Relaxed structures: amorphous SiO2/HfO2 with an oxide layer of 50% B and 50% Pb

Each slab has the added oxide between SiO2 below and HfO2 above. Learned potentials melted, quenched and relaxed it. DFT then relaxed only its middle, for up to 12 steps.

A slab (B4Hf24O106Pb4Si24), relaxed in r2SCAN:
162
Lattice="10.5 0 0 0 10.5 0 0 0 29" pbc="T T F"
O 9.89 1.242 5.135
O 2.17 0.05 5.176
O 4.675 0.869 5.201
O 7.197 1.579 5.378
O 4.207 8.718 5.538
O 5.341 3.475 5.656
Si 0.76 0.581 5.829
Si 3.661 10.243 5.806
Si 5.706 1.906 5.921
O 4.379 6.017 5.915
O 2.787 3.875 6.018
Si 8.631 1.666 6.129
Si 4.265 4.461 6.37
Si 4.683 7.5 6.528
O 0.191 9.733 6.535
O 8.65 3.185 6.718
O 0.354 4.46 6.686
O 1.183 1.843 6.754
O 6.298 7.531 6.79
Si 1.56 3.396 6.965
O 8.454 5.859 7.093
Si 9.352 4.511 7.321
O 8.646 0.603 7.371
O 3.704 10.429 7.431
O 5.608 1.663 7.538
Si 7.62 7.162 7.677
O 8.622 8.437 7.674
Si 9.533 9.768 7.678
O 3.813 7.754 7.884
O 4.452 4.374 7.995
Si 4.726 0.668 8.461
O 2.054 3.38 8.51
O 2.485 5.809 8.838
O 9.582 4.357 8.918
Si 3.188 4.372 9.046
O 10.227 9.873 9.12
O 7.157 6.903 9.201
Si 3.356 7.089 9.245
O 5.633 10.115 9.286
O 3.825 1.46 9.564
O 4.66 6.58 10.051
O 2.37 7.987 10.136
Si 10.112 4.784 10.394
O 0.295 6.263 10.445
Si 6.167 6.959 10.475
O 1.725 0.164 10.603
O 3.349 4.157 10.639
Si 0.21 10.109 10.633
Si 3.126 0.887 10.931
Si 5.743 9.945 10.911
O 0.717 3.737 10.987
Si 1.212 7.405 11.126
O 6.066 8.394 11.204
O 8.814 4.856 11.334
O 6.994 0.263 11.449
O 9.658 0.541 11.397
O 0.251 8.678 11.438
O 4.295 10.409 11.545
O 6.694 5.932 11.58
Si 2.198 3.601 11.67
O 2.692 2.079 11.944
B 7.709 5.154 12.042
Si 8.312 0.667 12.318
O 8.091 2.264 12.525
O 1.971 6.912 12.471
O 2.158 4.38 13.087
O 7.526 4.672 13.312
Si 1.659 5.818 13.679
O 8.455 10.365 13.691
Si 7.588 3.121 13.788
O 0.107 6.037 14.017
O 6.06 2.663 14.196
Pb 10.495 8.368 14.378
Pb 5.982 7.154 14.872
O 8.597 2.975 15.022
O 2.53 6.132 15.011
B 5.615 2.128 15.364
O 4.19 2.133 15.488
O 8.878 7.516 15.551
Pb 8.626 0.76 15.84
B 2.99 2.011 15.881
O 4.231 7.936 15.892
Pb 9.154 5 16.024
O 1.794 1.889 16.213
Si 2.857 7.23 16.213
O 6.387 1.598 16.31
O 6.894 5.567 16.345
O 1.608 8.311 16.331
O 6.96 8.703 16.341
B 8.094 7.955 16.557
O 2.882 6.464 17.683
O 8.303 7.652 17.877
O 10.475 0.102 18.097
O 7.795 3.445 18.07
O 2.485 0.118 18.159
O 7.783 0.128 18.151
O 5.248 3.504 18.169
O 0.034 3.621 18.173
O 2.53 3.56 18.21
O 5.271 0.036 18.295
Hf 6.497 5.13 18.26
O 0.323 7.006 18.333
O 5.604 7.054 18.343
Hf 1.237 8.967 18.299
Hf 1.371 1.839 18.472
Hf 6.52 1.795 18.495
Hf 6.564 8.911 18.514
Hf 1.375 5.233 18.631
O 8.075 5.463 19.537
O 2.778 8.6 19.567
Hf 3.858 0.001 19.689
Hf 9.14 0.096 19.703
Hf 3.92 3.533 19.724
Hf 9.131 3.57 19.655
Hf 4.063 6.99 19.671
Hf 9.273 7.142 19.681
O 2.752 1.791 19.97
O 7.997 1.834 19.976
O 2.766 5.363 20.032
O 7.983 8.83 20.003
O 0.039 1.822 20.093
O 5.294 5.232 20.122
O 0.052 8.893 20.089
O 5.265 1.822 20.15
O 0.015 5.276 20.194
O 5.225 8.798 20.181
O 4.126 0.065 21.819
O 9.377 0.062 21.813
O 4.135 3.558 21.818
O 9.386 3.551 21.814
O 4.128 7.067 21.822
O 9.38 7.061 21.815
O 1.404 0.062 22.013
O 6.654 0.06 22.015
O 1.414 3.559 22.007
O 6.663 3.559 22.006
O 1.406 7.061 22.014
O 6.655 7.062 22.016
Hf 0.292 1.811 22.299
Hf 5.542 1.811 22.302
Hf 0.297 5.307 22.297
Hf 5.546 5.308 22.303
Hf 0.291 8.812 22.299
Hf 5.54 8.813 22.307
Hf 2.875 0.062 23.404
Hf 8.127 0.06 23.4
Hf 2.879 3.559 23.401
Hf 8.131 3.556 23.398
Hf 2.877 7.061 23.404
Hf 8.13 7.059 23.4
O 1.728 1.815 23.828
O 4.17 1.812 23.776
O 6.98 1.812 23.828
O 9.42 1.806 23.773
O 1.734 5.308 23.827
O 4.174 5.31 23.772
O 6.986 5.307 23.827
O 9.425 5.306 23.766
O 1.728 8.812 23.827
O 4.169 8.816 23.779
O 6.981 8.81 23.83
O 9.421 8.811 23.77

A slab (B4Hf24O106Pb4Si24), relaxed in r2SCAN:
162
Lattice="10.5 0 0 0 10.5 0 0 0 29" pbc="T T F"
O 2.688 8.373 5.082
O 5.634 8.903 5.122
O 8.114 7.74 5.179
O 8.917 5.226 5.414
O 0.233 7.231 5.403
O 9.83 2.774 5.626
O 7.098 3.295 5.83
O 2.514 5.866 5.752
Si 9.237 6.753 5.842
Si 4.132 8.754 5.784
O 1.936 1.716 5.902
Si 1.753 7.309 5.929
Si 7.04 8.724 5.926
O 4.581 2.198 6.091
Si 8.638 3.799 6.127
O 4.945 4.82 6.072
O 7.721 10.191 6.145
O 3.812 10.216 6.392
O 10.269 0.332 6.498
Si 0.407 1.832 6.454
Si 5.612 3.394 6.496
Si 3.354 1.25 6.603
Si 3.883 5.871 6.647
O 4.424 7.41 6.672
Si 8.854 0.055 7.257
O 6.888 8.104 7.447
O 9.16 6.843 7.465
O 1.863 7.658 7.549
O 8.757 3.938 7.754
O 0.353 2.418 7.992
O 8.46 1.379 8.107
O 5.71 3.415 8.1
O 3.043 1.366 8.171
O 3.432 5.638 8.202
Si 8.254 7.881 8.319
O 9.001 9.326 8.302
Si 9.342 2.672 8.585
Si 2.546 6.866 8.827
O 3.632 7.952 9.412
O 6.004 1.067 9.524
Si 5.557 2.649 9.523
Si 2.733 1.774 9.704
O 8.015 7.328 9.802
O 4.042 2.628 10.112
O 1.558 6.537 10.054
O 9.443 2.838 10.182
O 1.557 2.741 10.306
O 2.403 0.349 10.393
O 6.41 3.425 10.665
Si 6.067 0.157 10.889
Si 4.314 8.218 10.852
O 7.256 9.571 10.865
O 5.698 7.416 11.053
Si 7.251 7.954 11.128
O 4.702 9.786 11.073
Si 0.201 2.428 11.155
O 0.897 8.838 11.244
O 0.127 0.846 11.538
Si 1.589 7.392 11.481
Si 1.404 10.336 11.558
O 3.169 7.66 11.895
O 6.309 1.212 12.103
Si 6.402 2.851 12.203
Pb 9.069 5.568 12.218
O 0.192 3.269 12.526
O 0.835 6.478 12.548
O 7.946 7.473 12.461
O 5.04 3.356 12.952
O 7.705 3.359 12.965
Pb 2.081 4.612 13.044
O 2.183 10.349 12.963
Si 3.046 0.306 14.246
O 3.085 1.953 14.2
O 4.638 10.367 14.189
Pb 9.236 2.713 14.373
Si 4.427 2.888 14.393
O 9.509 4.934 14.5
B 5.621 0.551 14.868
O 5.566 1.913 15.047
O 1.319 4.987 15.146
O 3.979 4.213 15.161
Pb 5.222 7.044 15.232
B 10.489 5.315 15.394
O 6.675 10.392 15.455
O 2.441 10.151 15.559
O 3.027 7.209 15.688
Hf 2.91 5.217 16.622
O 10.176 5.919 16.566
B 6.413 9.664 16.583
O 5.234 8.89 16.659
Hf 2.477 8.723 16.948
O 4.79 5.913 17.155
O 0.547 8.51 17.434
O 7.173 9.57 17.695
O 1.919 3.945 17.753
O 6.844 1.587 17.875
B 6.403 2.84 18.056
O 5.13 3.295 18.099
O 2.156 6.628 18.062
O 1.986 0.03 18.312
O 7.348 3.87 18.346
Hf 0.166 6.535 18.345
O 6.945 6.913 18.393
O 3.545 8.567 18.721
Hf 5.604 8.496 18.76
Hf 5.633 5.172 18.859
Hf 0.285 9.72 19.075
O 9.302 0.416 19.177
Hf 7.348 0.434 19.426
O 9.289 5.54 19.39
O 9.792 7.995 19.525
O 5.133 10.424 19.516
O 3.712 4.937 19.615
O 10.421 3.197 19.693
Hf 1.88 3.673 19.683
Hf 3.178 0.068 19.949
Hf 8.574 3.697 20.021
Hf 3.064 6.846 19.979
O 5.026 6.975 19.955
Hf 8.069 7.064 20.037
O 7.075 8.902 20.326
O 2.282 1.818 20.394
O 1.409 5.604 20.401
O 7.257 2.098 20.497
O 7.045 5.293 20.538
O 1.757 9.042 20.481
O 3.054 0.172 22.144
O 8.303 0.173 22.143
O 3.049 3.681 22.142
O 8.3 3.674 22.144
O 3.055 7.174 22.142
O 8.304 7.176 22.141
O 0.527 0.175 22.339
O 5.777 0.174 22.335
O 0.524 3.675 22.339
O 5.774 3.675 22.338
O 0.53 7.177 22.333
O 5.779 7.176 22.341
Hf 1.64 1.925 22.628
Hf 6.891 1.925 22.628
Hf 1.643 5.426 22.626
Hf 6.891 5.425 22.627
Hf 1.646 8.926 22.627
Hf 6.896 8.925 22.628
Hf 4.311 0.173 23.726
Hf 9.558 0.173 23.727
Hf 4.303 3.675 23.725
Hf 9.554 3.674 23.727
Hf 4.308 7.175 23.727
Hf 9.561 7.175 23.723
O 3.014 1.931 24.096
O 8.263 1.926 24.1
O 0.204 5.425 24.149
O 3.011 5.428 24.102
O 8.264 5.428 24.098
O 3.019 8.924 24.102
O 8.27 8.926 24.101
O 0.204 1.924 24.155
O 5.454 1.923 24.151
O 5.453 5.424 24.152
O 0.211 8.923 24.15
O 5.46 8.926 24.153

A slab (B4Hf24O106Pb4Si24), relaxed in r2SCAN:
162
Lattice="10.5 0 0 0 10.5 0 0 0 29" pbc="T T F"
O 8.064 9.692 5.13
O 6.904 7.275 5.371
O 8.141 2.042 5.571
O 1.685 6.778 5.641
O 9.667 7.594 5.646
O 1.143 9.414 5.635
O 4.306 6.373 5.768
Si 8.178 8.204 5.835
O 1.596 1.596 5.949
O 2.412 4.269 6.009
Si 8.206 0.493 6.125
Si 0.683 7.931 6.169
O 10.346 3.455 6.324
Si 2.838 5.842 6.295
Si 5.647 7.048 6.424
Si 0.858 0.258 6.517
O 9.749 0.4 6.639
Si 1.409 3.101 6.582
Si 8.802 3.103 6.648
O 8.108 4.556 6.823
O 6.993 0.261 7.22
O 5.395 8.51 7.153
O 7.948 8.412 7.456
O 6.148 6.028 7.572
O 0.767 7.976 7.799
O 2.857 6.079 7.889
Si 6.639 9.309 7.888
O 8.52 2.298 8.044
O 1.36 10.481 8.04
Si 7.375 5.182 8.14
O 1.627 2.932 8.169
Si 0.899 9.18 8.89
O 6.852 3.969 9.074
O 8.302 6.046 9.182
Si 7.815 2.709 9.439
Si 2.615 2.787 9.444
O 3.639 4.05 9.365
Si 3.116 5.603 9.396
O 6.307 9.491 9.422
O 9.877 9.514 9.442
O 3.49 1.477 9.829
O 6.878 1.542 9.99
O 1.695 5.586 10.222
O 4.183 6.474 10.196
O 1.772 8.877 10.223
O 8.944 3.069 10.537
Si 6.583 0.076 10.586
O 1.637 3.001 10.732
Si 8.057 6.453 10.756
Si 9.299 9.272 10.933
O 6.556 6.958 11.012
O 9.08 7.665 11.134
O 7.928 10.055 11.334
O 5.218 0.196 11.431
Si 3.843 1.054 11.389
Si 1.517 4.486 11.396
Si 5.101 6.459 11.573
O 8.244 5.216 11.796
Si 1.586 9.391 11.787
O 2.564 0.207 11.932
Si 9.123 3.862 11.949
O 10.478 9.819 11.93
O 0.112 4.483 12.145
O 5.226 4.879 12.138
O 4.095 2.4 12.275
O 2.682 4.635 12.5
O 4.612 7.475 12.713
Si 4.099 3.932 12.842
O 1.816 8.379 13.003
O 8.906 2.883 13.201
Pb 0.291 1.727 13.857
Pb 10.05 7.305 14.23
O 4.21 10.419 14.359
O 4.298 3.885 14.452
Pb 3.546 8.124 14.451
B 4.943 0.643 15.058
Pb 7.338 3.898 15.067
O 1.837 3.482 15.172
O 1.28 6.248 15.258
O 9.165 5.114 15.358
O 5.676 1.446 15.726
Si 3.285 3.931 15.763
O 10.057 2.243 15.871
O 5.837 5.742 15.954
O 10.141 8.53 15.989
O 5.938 8.188 16.109
Hf 0.085 4.128 16.186
B 2.115 6.388 16.395
B 6.349 6.934 16.4
O 3.175 5.42 16.559
O 4.14 3.301 17.049
O 1.968 7.318 17.393
O 7.153 6.718 17.541
O 4.154 10.453 17.615
O 1.378 0.008 17.682
O 9.387 0.022 17.707
O 1.391 3.324 17.665
O 6.636 3.425 17.681
O 6.679 0.019 17.798
O 9.448 3.62 17.848
Hf 0.125 8.793 17.797
Hf 5.405 1.652 17.888
Hf 0.007 1.661 18
Hf 5.34 5.126 17.97
Hf 5.389 8.905 18.006
O 4.624 6.997 18.127
O 10.053 6.596 18.255
Hf 2.609 3.358 19.211
Hf 8.005 3.458 19.248
B 10.356 5.641 19.178
Hf 2.713 10.466 19.177
Hf 8.048 10.464 19.237
O 3.866 1.81 19.272
O 3.778 5.015 19.328
Hf 8.107 6.959 19.296
Hf 2.904 7.065 19.259
O 9.137 8.689 19.324
O 9.115 1.739 19.508
O 3.901 8.824 19.521
O 6.609 5.199 19.628
O 1.147 5.34 19.606
O 1.42 8.643 19.622
O 6.647 8.623 19.633
O 1.32 1.678 19.698
O 6.577 1.76 19.659
O 9.216 5.203 19.836
O 2.472 3.453 21.343
O 2.476 6.949 21.342
O 7.727 6.943 21.347
O 2.472 10.447 21.342
O 7.721 10.453 21.349
O 7.727 3.45 21.351
O 5.197 3.449 21.536
O 10.448 3.454 21.547
O 5.2 6.949 21.544
O 10.448 6.953 21.539
O 10.442 10.45 21.534
O 5.196 10.452 21.544
Hf 1.057 1.7 21.823
Hf 6.312 1.702 21.834
Hf 1.063 5.204 21.828
Hf 6.314 5.199 21.83
Hf 1.061 8.703 21.824
Hf 6.31 8.701 21.831
Hf 3.724 3.449 22.927
Hf 8.976 3.451 22.937
Hf 3.724 6.949 22.93
Hf 8.977 6.95 22.932
Hf 3.721 10.449 22.929
Hf 8.975 10.449 22.931
O 2.425 1.7 23.295
O 7.678 1.704 23.31
O 2.426 5.205 23.305
O 4.868 5.195 23.35
O 7.678 5.199 23.309
O 2.429 8.702 23.299
O 7.681 8.699 23.301
O 4.866 1.704 23.355
O 10.12 1.695 23.351
O 10.122 5.205 23.355
O 4.87 8.699 23.355
O 10.123 8.702 23.352

A slab (B4Hf24O106Pb4Si24), relaxed in r2SCAN:
162
Lattice="10.5 0 0 0 10.5 0 0 0 29" pbc="T T F"
O 3.106 8.949 5.072
O 0.48 10.253 5.101
O 5.95 8.423 5.223
O 4.925 0.256 5.553
O 8.492 9.428 5.66
O 8.967 1.576 5.802
Si 4.584 9.181 5.75
Si 1.683 9.349 5.795
O 7.892 6.78 5.898
Si 9.61 0.079 5.98
Si 7.364 8.308 6.068
O 0.907 7.991 6.189
O 6.48 2.259 6.316
O 8.209 4.13 6.492
O 10.202 5.732 6.611
Si 8.014 2.541 6.724
Si 5.309 1.259 6.757
Si 8.597 5.654 6.842
O 3.987 2.076 7.125
O 2.145 10.183 7.107
Si 0.682 6.831 7.267
O 4.511 8.769 7.344
O 10.131 0.107 7.537
O 2.105 6.207 7.639
O 7.072 8.589 7.651
O 5.833 0.377 8.02
Si 1.116 0.447 8.1
O 1.533 2.036 8.085
O 8.243 2.182 8.296
Si 3.064 2.583 8.323
Si 5.747 9.278 8.29
O 3.358 4.165 8.391
O 8.265 6.064 8.392
O 0.012 7.313 8.672
Si 2.675 5.5 8.958
Si 9.264 6.713 9.504
O 1.207 10.448 9.62
O 3.637 1.943 9.694
O 5.597 8.837 9.818
Si 7.979 2.372 9.871
O 1.473 4.944 9.927
O 3.521 6.538 9.857
O 7.233 3.82 10.07
O 9.365 5.416 10.499
O 7.025 1.273 10.601
O 8.803 7.863 10.553
O 9.41 2.438 10.684
Si 7.93 4.854 11.089
O 2.283 8.629 11.066
Si 1.534 10.101 11.174
Si 3.47 2.067 11.291
Si 3.097 7.269 11.263
Si 5.542 8.843 11.43
Si 1.73 4.648 11.495
O 7.066 6.152 11.464
O 2.566 0.797 11.743
O 2.837 3.505 11.688
Si 7.992 7.446 11.913
O 5.203 10.322 11.938
Si 6.133 1.161 11.966
O 4.921 2.241 12.016
O 4.492 7.726 11.964
O 2.273 6.093 12.104
Si 9.64 3.083 12.174
O 6.949 8.625 12.187
O 0.319 10.006 12.171
O 0.449 4.049 12.268
O 8.342 4.04 12.43
O 8.858 7.05 13.233
O 7.054 1.259 13.265
O 9.654 2.002 13.344
Si 8.362 1.426 14.255
B 8.14 6.517 14.367
Pb 0.552 10.345 14.375
O 6.853 6.757 14.534
Pb 0.682 5.854 14.686
O 8.909 0.048 14.813
Pb 5.298 8.169 15.055
O 8.896 5.707 15.19
O 1.528 7.802 15.187
O 8.005 2.607 15.293
O 1.561 2.139 15.566
Pb 3.817 2.381 15.576
B 1.346 3.327 16.194
O 2.553 4.073 16.417
O 6.441 9.28 16.441
O 0.126 3.95 16.452
Hf 8.371 4.115 16.492
B 1.589 8.319 16.452
O 6.488 4.587 16.828
O 2.82 8.671 16.984
O 0.419 8.519 17.147
B 5.426 4.404 17.586
O 4.739 3.193 17.721
O 8.745 2.957 18.148
O 4.747 5.449 18.241
O 8.957 5.512 18.166
O 8.518 0.297 18.318
O 4.921 0.39 18.316
Hf 6.746 9.665 18.279
O 1.475 2.792 18.421
O 1.474 5.444 18.479
Hf 3.046 4.104 18.634
O 1.512 10.43 18.602
Hf 3.426 9.502 18.704
Hf 10.06 9.459 18.681
Hf 10.349 4.047 18.766
O 8.174 8.293 18.817
O 5.312 8.354 18.995
Hf 8.591 6.604 19.773
O 3.032 7.875 19.838
Hf 8.412 1.676 19.854
Hf 4.904 6.656 19.911
O 10.392 7.881 19.904
Hf 1.486 1.423 19.954
Hf 5.108 1.607 19.972
O 3.343 2.673 20.036
O 6.7 2.733 19.958
Hf 1.463 6.689 20.019
O 10.224 2.653 20.236
O 6.729 0.176 20.338
O 6.739 5.912 20.3
O 10.209 0.147 20.392
O 3.279 0.158 20.437
O 3.251 5.366 20.387
O 10.235 5.358 20.431
O 1.489 1.333 22.048
O 4.99 1.333 22.052
O 8.491 1.334 22.051
O 1.492 6.585 22.057
O 4.991 6.581 22.055
O 8.494 6.585 22.054
O 1.494 4.058 22.247
O 4.993 4.054 22.248
O 1.494 9.306 22.25
O 4.994 9.304 22.246
O 8.492 9.306 22.248
O 8.494 4.058 22.252
Hf 3.244 5.171 22.537
Hf 6.743 5.17 22.536
Hf 10.243 5.173 22.539
Hf 3.244 10.419 22.532
Hf 6.744 10.421 22.535
Hf 10.242 10.421 22.533
Hf 1.493 2.583 23.634
Hf 4.992 2.582 23.638
Hf 8.493 2.582 23.637
Hf 1.492 7.835 23.642
Hf 4.993 7.833 23.638
Hf 8.492 7.834 23.639
O 3.243 1.287 24.002
O 6.744 1.286 24.009
O 10.242 1.288 24.005
O 3.244 6.537 24.01
O 6.743 6.538 24.008
O 10.242 6.539 24.013
O 3.243 3.728 24.062
O 6.742 3.728 24.063
O 10.246 3.728 24.061
O 3.244 8.98 24.062
O 6.741 8.979 24.062
O 10.242 8.981 24.061

A slab (B4Hf24O106Pb4Si24), relaxed in r2SCAN:
162
Lattice="10.5 0 0 0 10.5 0 0 0 29" pbc="T T F"
O 5.563 3.87 5.091
O 8.309 4.967 5.105
O 2.836 3.386 5.325
O 0.028 6.51 5.364
O 0.514 9.245 5.48
O 0.252 3.848 5.588
O 1.137 1.319 5.783
Si 7.028 4.199 5.793
Si 9.777 5.136 5.827
O 6.629 0.207 5.985
O 9.182 0.542 6.004
O 7.637 2.713 6.001
Si 4.324 3.213 5.967
O 4.456 1.588 6.096
Si 1.472 2.885 6.061
O 4.326 9.26 6.144
Si 0.607 7.782 6.194
Si 0.201 0.11 6.316
Si 5.103 0.162 6.537
Si 7.81 1.194 6.501
O 2.194 7.564 6.513
O 6.644 5.121 7.088
Si 3.623 8.075 7.083
O 4.559 6.758 7.297
O 4.365 4.037 7.389
O 9.522 5.233 7.414
O 10.154 7.907 7.518
O 1.792 2.909 7.653
Si 5.218 5.362 7.856
O 0.399 10.289 7.937
O 5.194 0.178 8.145
O 7.838 1.337 8.102
O 3.38 8.829 8.509
Si 10.381 8.952 8.75
Si 9.334 4.678 8.907
O 1.637 5.449 8.918
Si 1.495 3.798 8.964
O 7.94 3.886 9.132
O 10.419 3.51 9.167
Si 4.365 9.851 9.309
Si 7.695 2.288 9.411
O 5.366 5.306 9.425
O 0.917 8.052 9.661
O 9.159 9.312 9.712
O 9.742 5.924 9.885
Si 0.8 6.453 9.952
O 6.267 2.141 10.16
O 3.496 0.322 10.262
O 2.299 3.285 10.269
O 5.285 8.941 10.283
O 8.723 1.841 10.555
Si 5.55 5.557 10.995
O 6.563 6.816 11.152
Si 9.01 9.319 11.34
O 1.436 6.237 11.415
Si 6.176 8.385 11.516
O 4.079 5.889 11.562
O 7.423 9.429 11.587
Si 5.9 2.601 11.68
Si 3.507 0.771 11.834
O 0.19 2.959 11.844
Si 1.8 3.012 11.797
O 6.087 4.223 11.761
O 9.89 0.147 11.899
Si 9.597 1.779 11.885
O 4.391 2.137 11.926
O 2.088 1.476 12.245
O 9.594 8.105 12.183
Si 2.676 5.788 12.348
O 2.36 4.22 12.752
O 3.761 10.052 12.803
O 6.648 1.84 12.887
O 5.61 8.218 13.005
O 8.918 2.073 13.322
Pb 0.824 9.084 13.323
B 7.724 1.426 13.621
O 2.768 6.843 13.568
Hf 3.903 8.436 14.118
Pb 7.954 7.165 14.225
O 7.697 0.45 14.53
O 8.984 5.101 15.137
O 2.516 9.367 15.198
O 10.239 9.366 15.32
B 7.769 4.744 15.625
O 4.841 7.601 15.608
O 6.743 5.627 15.679
Pb 4.362 4.994 16.034
O 7.682 3.4 16.059
Pb 10.396 3.443 16.077
O 7.693 8.416 16.186
Hf 8.634 10.289 16.178
Hf 1.366 10.278 16.54
O 10.182 1.08 16.583
B 6.695 2.593 16.634
O 2.672 1.228 16.851
O 5.43 2.987 16.901
O 7.179 1.334 16.988
Hf 6.062 7.723 17.142
O 2.907 4.104 17.701
O 5.161 9.325 17.769
O 5.214 5.975 17.876
O 10.145 4.915 18.04
Hf 3.692 2.207 18.132
O 1.552 9.241 18.145
O 8.464 9.958 18.352
B 10.391 6.191 18.608
Hf 7.276 1.096 19.004
O 1.141 6.58 18.954
O 9.186 6.777 19.038
O 5.281 1.152 19.073
O 8.221 2.792 19.17
O 6.528 7.753 19.395
O 2.361 2.476 19.545
Hf 1.883 4.346 19.47
Hf 8.701 4.577 19.719
Hf 5.004 9.474 19.701
O 3.826 7.71 19.809
Hf 5.151 6.163 19.866
Hf 1.838 8.494 19.905
Hf 8.543 8.617 19.879
O 3.527 4.998 20.334
O 6.867 5.078 20.344
O 3.191 10.033 20.332
O 10.393 9.101 20.367
O 6.984 10.052 20.382
O 0.008 4.546 20.465
O 1.649 1.103 22.008
O 5.154 1.101 22.008
O 8.653 1.105 22.009
O 1.658 6.354 22.022
O 5.157 6.353 22.022
O 8.66 6.358 22.028
O 1.653 3.827 22.213
O 5.156 3.826 22.21
O 8.656 3.83 22.216
O 1.658 9.074 22.205
O 5.156 9.072 22.206
O 8.657 9.076 22.214
Hf 3.406 4.942 22.502
Hf 6.906 4.944 22.507
Hf 10.406 4.944 22.509
Hf 3.407 10.19 22.488
Hf 6.905 10.19 22.492
Hf 10.408 10.192 22.49
Hf 1.653 2.352 23.596
Hf 5.154 2.352 23.595
Hf 8.653 2.352 23.598
Hf 1.659 7.607 23.603
Hf 5.157 7.605 23.604
Hf 8.659 7.609 23.61
O 3.404 1.059 23.96
O 6.903 1.057 23.965
O 10.401 1.057 23.965
O 3.404 3.499 24.026
O 6.903 3.499 24.029
O 10.404 3.498 24.031
O 3.409 6.31 23.977
O 6.907 6.31 23.982
O 10.414 6.311 23.985
O 3.408 8.755 24.024
O 6.905 8.754 24.026
O 10.411 8.755 24.024

A slab (B4Hf24O106Pb4Si24), relaxed in r2SCAN:
162
Lattice="10.5 0 0 0 10.5 0 0 0 29" pbc="T T F"
O 8.124 0.929 5.181
O 7.974 6.078 5.325
O 9.106 3.44 5.381
O 7.489 8.835 5.398
O 5.513 0.102 5.494
O 0.269 1.223 5.453
Si 9.298 1.867 5.819
Si 7.098 10.354 5.843
O 2.879 0.58 5.993
O 4.642 2.486 6.086
Si 8.251 4.642 6.103
O 5.643 7.14 6.118
Si 7.268 7.373 6.078
O 6.774 4.021 6.303
O 4.247 4.987 6.34
O 1.047 9.253 6.258
Si 1.318 0.357 6.373
Si 4.408 0.924 6.377
O 2.831 7.26 6.437
Si 5.257 3.793 6.772
Si 4.265 6.544 6.76
Si 1.547 7.996 7.164
O 9.171 1.807 7.439
O 0.276 7.023 7.446
O 7.22 0.104 7.455
O 9.016 5.047 7.493
O 8.074 7.434 7.512
O 1.049 0.831 7.91
O 4.71 0.629 7.967
Si 9.333 6.546 8.066
O 5.75 8.758 8.271
O 5.366 3.629 8.385
O 4.401 6.579 8.382
Si 6.03 10.327 8.508
Si 10.263 1.562 8.591
O 2.059 8.61 8.571
O 2.837 3.448 8.944
O 0.219 2.994 9.185
Si 5.122 7.682 9.302
Si 4.333 3.536 9.592
O 9.361 6.643 9.675
O 9.703 0.616 9.791
O 6.439 0.096 10.019
Si 1.562 3.386 9.982
Si 2.505 8.631 10.11
O 4.106 8.522 10.235
O 6.16 6.981 10.299
O 4.912 2.352 10.57
O 1.367 4.784 10.723
O 2.099 10.055 10.728
O 4.438 4.621 10.85
O 1.886 7.366 10.849
O 1.85 2.198 11.05
Si 9.349 7.208 11.191
O 9.531 8.822 11.15
Si 9.518 10.447 11.255
Si 6.602 10.413 11.611
Si 1.77 0.754 11.738
Si 1.492 6.06 11.728
Si 5.211 3.459 11.789
O 8.122 0.417 11.932
Si 6.43 7.269 11.874
O 8.003 6.779 12.017
O 10.432 6.438 12.109
O 6.512 8.88 12.075
O 0.236 0.446 12.237
O 6.661 3.822 12.259
O 5.449 0.668 12.415
O 2.805 0.745 12.986
O 2.353 5.815 13.015
O 5.53 6.661 13.015
O 4.33 2.928 13.102
Si 4.298 1.306 13.345
Pb 8.444 4.472 13.391
Pb 4.086 5.621 14.341
O 6.948 0.391 14.752
O 4.613 0.8 14.845
O 8.709 1.846 14.849
B 8.252 0.611 15.149
O 0.561 2.185 15.074
O 7.639 5.802 15.062
Pb 7.495 8.122 15.074
B 5.701 0.018 15.192
Pb 0.883 0.101 15.318
B 9.807 2.608 15.323
O 9.064 10.12 15.687
O 9.425 3.78 15.881
O 5.556 9.35 15.859
O 5.955 4.445 16.045
B 7.077 5.191 16.142
O 7.605 5.41 17.443
O 7.471 8.053 17.433
O 0.5 0.076 17.651
O 3.815 2.753 17.682
O 3.833 8.003 17.71
O 0.411 8.105 17.688
O 7.365 0.04 17.829
O 0.499 2.778 17.78
O 7.377 2.913 17.826
O 3.8 5.246 17.753
O 0.489 5.276 17.802
O 3.819 10.476 17.768
Hf 5.495 3.882 17.997
Hf 9.257 3.915 17.957
Hf 5.584 9.261 17.993
Hf 9.146 9.313 17.994
Hf 2.141 3.956 18.194
Hf 2.174 9.15 18.178
Hf 3.881 1.346 19.249
Hf 0.365 6.65 19.224
Hf 3.918 6.606 19.22
Hf 7.441 6.623 19.154
Hf 0.426 1.389 19.265
Hf 7.379 1.451 19.256
O 5.726 7.732 19.35
O 9.089 7.802 19.404
O 5.583 2.461 19.501
O 9.19 2.481 19.468
O 2.173 2.504 19.619
O 5.719 5.217 19.578
O 9.093 5.249 19.624
O 2.14 7.723 19.566
O 5.588 10.448 19.689
O 2.117 10.451 19.723
O 9.234 10.462 19.653
O 2.167 5.232 19.751
O 0.4 1.111 21.364
O 3.9 1.118 21.36
O 7.4 1.118 21.362
O 0.404 6.361 21.367
O 3.9 6.369 21.365
O 7.399 6.37 21.368
O 0.4 9.085 21.549
O 0.402 3.835 21.558
O 3.901 3.843 21.561
O 7.404 3.844 21.556
O 3.901 9.092 21.563
O 7.4 9.092 21.561
Hf 5.652 4.961 21.846
Hf 9.154 4.959 21.849
Hf 2.149 10.205 21.842
Hf 5.65 10.209 21.848
Hf 9.151 10.207 21.843
Hf 2.151 4.957 21.85
Hf 0.4 2.367 22.949
Hf 3.899 2.37 22.946
Hf 7.401 2.374 22.945
Hf 0.401 7.622 22.947
Hf 3.9 7.62 22.951
Hf 7.4 7.624 22.952
O 2.149 1.075 23.314
O 5.648 1.08 23.317
O 9.149 1.077 23.316
O 2.153 6.328 23.322
O 5.649 6.33 23.32
O 9.151 6.33 23.32
O 2.148 3.517 23.378
O 5.653 3.521 23.37
O 9.151 3.52 23.375
O 2.145 8.77 23.373
O 5.651 8.772 23.38
O 9.154 8.772 23.372
